Relaxed structures: Fm-3m Ag(100) on P-43m Cu3NbSe4(100)

8 cells of Ag(100) on 2 of Cu3NbSe4(100), with [010] along [011]; the film is strained by −2.6% and −2.6% in the plane and +3.5% along its normal. The learned potential PET-MAD placed the film on the substrate, for up to three pairs of terminations. DFT then relaxed up to 6 Å on each side of the interface, with the rest of the substrate held and the rest of the film rigid, and the same atoms of each slab alone.

The interface (Ag48Cu24Nb8Se32), relaxed in r2SCAN+rVV10:
112
Lattice="5.6223 5.6223 0 -5.6223 5.6223 0 0 0 48" pbc="T T F"
Cu 2.804 2.813 6.981
Se 1.373 1.376 8.117
Se -1.383 4.239 8.095
Se 1.382 7.003 8.092
Se -1.377 9.865 8.115
Nb 2.81 8.432 9.427
Cu -0.012 2.856 9.518
Cu -2.77 5.608 9.516
Cu 2.76 5.633 9.518
Cu 0.01 8.381 9.517
Nb 2.809 2.81 9.566
Se 4.21 7.029 10.887
Se 1.406 9.831 10.887
Se 1.393 4.223 10.953
Se -1.401 7.014 10.951
Cu -2.811 2.811 12.31
Cu 2.811 2.811 12.31
Se 1.397 1.397 13.706
Se -1.397 4.226 13.706
Se 4.226 4.226 13.706
Se 1.397 7.019 13.706
Nb -2.811 2.811 15.121
Cu 0 2.811 15.121
Nb 2.811 2.811 15.121
Cu -2.811 5.622 15.121
Cu 2.811 5.622 15.121
Cu 0 8.433 15.121
Se -1.397 1.397 16.535
Se -4.226 4.226 16.535
Se 1.397 4.226 16.535
Se -1.397 7.019 16.535
Cu -2.811 2.811 17.932
Cu 2.811 2.811 17.932
Se 1.397 1.397 19.329
Se -1.397 4.226 19.329
Se 4.226 4.226 19.329
Se 1.397 7.019 19.329
Nb -2.811 2.811 20.743
Cu 0 2.811 20.743
Nb 2.811 2.811 20.743
Cu -2.811 5.622 20.743
Cu 2.811 5.622 20.743
Cu 0 8.433 20.743
Se -1.397 1.397 22.157
Se -4.226 4.226 22.157
Se 1.397 4.226 22.157
Se -1.397 7.019 22.157
Cu -2.804 2.818 23.505
Cu 2.821 2.821 23.567
Se -1.371 4.251 24.861
Se 1.391 7.013 24.869
Se 1.42 1.42 24.956
Se 4.226 4.227 24.953
Nb -2.799 2.823 26.243
Cu 0.02 2.879 26.302
Cu -2.742 5.642 26.302
Cu 2.77 5.627 26.304
Cu 0.005 8.393 26.305
Nb 2.824 2.824 26.413
Se -1.376 1.408 27.67
Se -4.213 4.247 27.67
Se 1.382 4.268 27.753
Se -1.354 7.004 27.753
Cu -2.753 2.869 28.975
Ag 1.484 4.278 30.523
Ag -1.347 7.103 30.523
Ag -1.318 1.455 30.608
Ag 1.469 1.471 30.572
Ag -4.165 4.306 30.608
Ag -1.31 4.31 30.611
Ag 1.442 7.067 30.624
Ag -1.331 9.911 30.575
Ag 2.88 2.881 32.649
Ag -2.741 2.882 32.663
Ag 0.087 2.885 32.673
Ag -5.552 5.691 32.663
Ag -2.735 5.71 32.673
Ag 0.068 5.688 32.663
Ag 2.875 5.673 32.674
Ag 0.05 8.495 32.675
Ag -1.331 1.471 34.763
Ag 1.477 1.476 34.783
Ag -4.151 4.29 34.763
Ag -1.334 4.288 34.777
Ag 1.478 4.284 34.776
Ag 4.286 4.286 34.783
Ag -1.337 7.099 34.776
Ag 1.474 7.096 34.777
Ag 0.071 0.07 36.884
Ag -2.74 2.881 36.884
Ag 0.071 2.881 36.884
Ag 2.882 2.881 36.884
Ag -2.74 5.692 36.884
Ag 0.071 5.692 36.884
Ag 2.882 5.692 36.884
Ag 0.071 8.503 36.884
Ag -1.34 1.47 39.002
Ag 1.471 1.47 39.002
Ag -4.151 4.281 39.002
Ag -1.34 4.281 39.002
Ag 1.471 4.281 39.002
Ag 4.282 4.281 39.002
Ag -1.34 7.092 39.002
Ag 1.471 7.092 39.002
Ag 0.065 0.066 41.088
Ag -2.746 2.877 41.088
Ag 0.065 2.877 41.088
Ag 2.876 2.877 41.088
Ag -2.746 5.688 41.088
Ag 0.065 5.688 41.088
Ag 2.876 5.688 41.088
Ag 0.065 8.5 41.088

The strained slab of Fm-3m Ag(100) alone (Ag48), relaxed in r2SCAN+rVV10:
48
Lattice="5.6223 5.6223 0 -5.6223 5.6223 0 0 0 24" pbc="T T F"
Ag -1.336 1.476 6.74
Ag 1.475 1.476 6.74
Ag -4.147 4.287 6.74
Ag -1.336 4.287 6.74
Ag 1.475 4.287 6.74
Ag 4.286 4.287 6.74
Ag -1.336 7.098 6.74
Ag 1.475 7.098 6.74
Ag 0.07 0.07 8.826
Ag -2.741 2.881 8.826
Ag 0.07 2.881 8.826
Ag 2.881 2.881 8.826
Ag -2.741 5.692 8.826
Ag 0.07 5.692 8.826
Ag 2.881 5.692 8.826
Ag 0.07 8.503 8.826
Ag -1.334 1.476 10.944
Ag 1.477 1.476 10.944
Ag -4.145 4.287 10.944
Ag -1.334 4.287 10.944
Ag 1.477 4.287 10.944
Ag -1.334 7.098 10.944
Ag 1.477 7.098 10.944
Ag -1.334 9.909 10.944
Ag -2.739 2.882 13.056
Ag 0.073 2.882 13.056
Ag -5.55 5.693 13.056
Ag -2.739 5.693 13.056
Ag 0.073 5.693 13.056
Ag 2.884 5.693 13.056
Ag -2.739 8.504 13.056
Ag 0.073 8.504 13.056
Ag -1.338 1.471 15.174
Ag -4.149 4.282 15.174
Ag -1.338 4.282 15.174
Ag 1.473 4.282 15.174
Ag -4.149 7.093 15.174
Ag -1.338 7.093 15.174
Ag 1.473 7.093 15.174
Ag -1.338 9.905 15.174
Ag 0.067 0.067 17.26
Ag -2.744 2.878 17.26
Ag 0.067 2.878 17.26
Ag 2.878 2.878 17.26
Ag -2.744 5.689 17.26
Ag 0.067 5.689 17.26
Ag 2.878 5.689 17.26
Ag 0.067 8.501 17.26
